Relaxed structures: Fm-3m Pt(110) on P63/mmc InGaO3(11-20)

6 cells of Pt(110) on 1 of InGaO3(11-20), with [1-10] along [1-100]; the film is strained by +3.4% and +1.9% in the plane and −2.4% along its normal. The learned potential PET-MAD placed the film on the substrate, for up to three pairs of terminations. DFT then relaxed up to 6 Å on each side of the interface, with the rest of the substrate held and the rest of the film rigid, and the same atoms of each slab alone.

The interface (Ga22In22O66Pt54), relaxed in r2SCAN+rVV10:
164
Lattice="5.753 0 0 0 12.0271 0 0 0 43.2" pbc="T T F"
O 4.141 1.071 7.033
O 3.847 4.84 6.985
O 1.613 7.084 7.033
O 1.907 10.853 6.989
O 0.245 3.335 7.092
O 5.511 9.346 7.09
In 0.028 5.654 7.19
In 5.726 11.667 7.19
Ga 4.187 2.96 7.266
Ga 1.568 8.974 7.266
In 2.872 0.064 8.609
O 0.965 1.006 8.63
In 2.881 6.08 8.608
O 4.788 7.021 8.629
O 2.98 2.9 8.734
Ga 1.085 2.981 8.721
O 2.774 8.911 8.734
Ga 4.669 8.995 8.72
O 1.109 4.961 8.894
O 4.646 10.973 8.894
O 3.876 4.973 10.35
In 5.741 0.053 10.4
O 3.823 1.057 10.404
O 0.05 2.939 10.355
Ga 3.882 3.018 10.416
In 0.012 6.068 10.4
O 1.93 7.071 10.404
Ga 1.872 9.032 10.416
O 5.703 8.95 10.354
O 1.877 10.986 10.35
In 2.877 0 12.037
O 0.959 1.052 12.037
Ga 0.959 3.007 12.037
O 2.877 3.007 12.037
O 0.959 4.962 12.037
In 2.877 6.014 12.037
O 4.794 7.065 12.037
O 2.877 9.02 12.037
Ga 4.794 9.02 12.037
O 4.794 10.976 12.037
In 0 0 13.698
O 3.835 1.052 13.698
O 0 3.007 13.698
Ga 3.835 3.007 13.698
O 3.835 4.962 13.698
In 0 6.014 13.698
O 1.918 7.065 13.698
O 0 9.02 13.698
Ga 1.918 9.02 13.698
O 1.918 10.976 13.698
In 2.877 0 15.359
O 0.959 1.052 15.359
Ga 0.959 3.007 15.359
O 2.877 3.007 15.359
O 0.959 4.962 15.359
In 2.877 6.014 15.359
O 4.794 7.065 15.359
O 2.877 9.02 15.359
Ga 4.794 9.02 15.359
O 4.794 10.976 15.359
In 0 0 17.02
O 3.835 1.052 17.02
O 0 3.007 17.02
Ga 3.835 3.007 17.02
O 3.835 4.962 17.02
In 0 6.014 17.02
O 1.918 7.065 17.02
O 0 9.02 17.02
Ga 1.918 9.02 17.02
O 1.918 10.976 17.02
In 2.877 0 18.68
O 0.959 1.052 18.68
Ga 0.959 3.007 18.68
O 2.877 3.007 18.68
O 0.959 4.962 18.68
In 2.877 6.014 18.68
O 4.794 7.065 18.68
O 2.877 9.02 18.68
Ga 4.794 9.02 18.68
O 4.794 10.976 18.68
In 5.749 0.021 20.298
O 3.849 1.072 20.3
Ga 3.851 3.034 20.319
Ga 1.905 9.007 20.305
O 5.751 8.98 20.333
O 1.896 10.981 20.329
O 0.021 3.027 20.361
O 3.839 4.979 20.372
In 0.008 6.007 20.378
O 1.919 7.043 20.35
In 2.858 0.073 21.944
O 2.865 2.93 21.944
O 2.892 9.013 21.91
O 4.731 10.967 21.876
O 0.909 1.014 22.006
Ga 0.966 3.028 22.047
Ga 4.785 8.983 21.984
O 0.961 4.996 22.088
In 2.878 6.034 22.067
O 4.825 7.045 22.097
Ga 1.939 9.096 23.545
In 5.724 11.788 23.51
Ga 3.876 2.921 23.57
O 0.043 9.248 23.573
O 3.735 1.033 23.686
O 5.752 2.947 23.651
O 3.765 4.888 23.651
O 1.995 7.159 23.668
O 2.157 10.972 23.674
In 0.009 6.032 23.815
Pt 2.906 0.015 25.349
Pt 0.165 3.958 25.542
Pt 5.608 8.189 25.514
Pt 3.039 4.144 25.556
Pt 2.788 7.973 25.573
Pt 0.247 0.158 25.94
Pt 4.315 1.978 26.804
Pt 4.396 6.109 26.839
Pt 1.565 10.1 26.814
Pt 4.339 10.153 26.818
Pt 1.606 2.162 26.854
Pt 1.413 6.053 26.853
Pt 2.813 0.086 28.219
Pt 2.901 4.136 28.215
Pt 5.745 4.058 28.191
Pt 0.009 8.142 28.18
Pt 2.893 8.087 28.203
Pt 5.621 0.053 28.428
Pt 1.405 2.098 29.574
Pt 4.252 2.14 29.577
Pt 1.405 6.114 29.58
Pt 4.313 6.105 29.579
Pt 1.41 10.097 29.568
Pt 4.245 10.065 29.589
Pt 2.859 0.095 30.955
Pt 5.736 0.095 30.955
Pt 2.859 4.104 30.955
Pt 5.736 4.104 30.955
Pt 2.859 8.113 30.955
Pt 5.736 8.113 30.955
Pt 1.424 2.102 32.282
Pt 4.3 2.102 32.282
Pt 1.424 6.111 32.282
Pt 4.3 6.111 32.282
Pt 1.424 10.12 32.282
Pt 4.3 10.12 32.282
Pt 2.864 0.099 33.609
Pt 5.741 0.099 33.609
Pt 2.864 4.108 33.609
Pt 5.741 4.108 33.609
Pt 2.864 8.117 33.609
Pt 5.741 8.117 33.609
Pt 1.432 2.103 35.118
Pt 4.309 2.103 35.118
Pt 1.432 6.112 35.118
Pt 4.309 6.112 35.118
Pt 1.432 10.121 35.118
Pt 4.309 10.121 35.118
Pt 2.874 0.098 36.211
Pt 5.751 0.098 36.211
Pt 2.874 4.107 36.211
Pt 5.751 4.107 36.211
Pt 2.874 8.116 36.211
Pt 5.751 8.116 36.211

The strained slab of Fm-3m Pt(110) alone (Pt54), relaxed in r2SCAN+rVV10:
54
Lattice="5.753 0 0 0 12.0271 0 0 0 24" pbc="T T F"
Pt 0.126 0.093 6.756
Pt 3 0.093 6.757
Pt 0.124 4.102 6.757
Pt 3.001 4.102 6.756
Pt 0.124 8.111 6.757
Pt 3.002 8.111 6.756
Pt 1.541 2.098 7.815
Pt 4.417 2.097 7.814
Pt 1.541 6.106 7.814
Pt 4.417 6.106 7.815
Pt 1.541 10.115 7.815
Pt 4.417 10.116 7.814
Pt 2.876 0.092 9.364
Pt 5.752 0.092 9.364
Pt 2.876 4.102 9.364
Pt 5.752 4.101 9.364
Pt 2.876 8.11 9.364
Pt 5.752 8.111 9.364
Pt 1.422 2.097 10.627
Pt 4.298 2.097 10.627
Pt 1.422 6.106 10.626
Pt 4.298 6.106 10.627
Pt 1.422 10.115 10.627
Pt 4.298 10.115 10.627
Pt 2.87 0.093 12.013
Pt 5.747 0.093 12.013
Pt 2.87 4.102 12.013
Pt 5.747 4.102 12.013
Pt 2.87 8.111 12.013
Pt 5.747 8.111 12.013
Pt 1.435 2.099 13.34
Pt 4.311 2.099 13.34
Pt 1.435 6.108 13.34
Pt 4.311 6.108 13.34
Pt 1.435 10.117 13.34
Pt 4.311 10.117 13.34
Pt 2.875 0.097 14.668
Pt 5.752 0.097 14.668
Pt 2.875 4.106 14.668
Pt 5.752 4.106 14.668
Pt 2.875 8.115 14.668
Pt 5.752 8.115 14.668
Pt 1.443 2.101 16.177
Pt 4.319 2.101 16.177
Pt 1.443 6.11 16.177
Pt 4.319 6.11 16.177
Pt 1.443 10.119 16.177
Pt 4.319 10.119 16.177
Pt 0.008 0.096 17.27
Pt 2.885 0.096 17.27
Pt 0.008 4.105 17.27
Pt 2.885 4.105 17.27
Pt 0.008 8.114 17.27
Pt 2.885 8.114 17.27
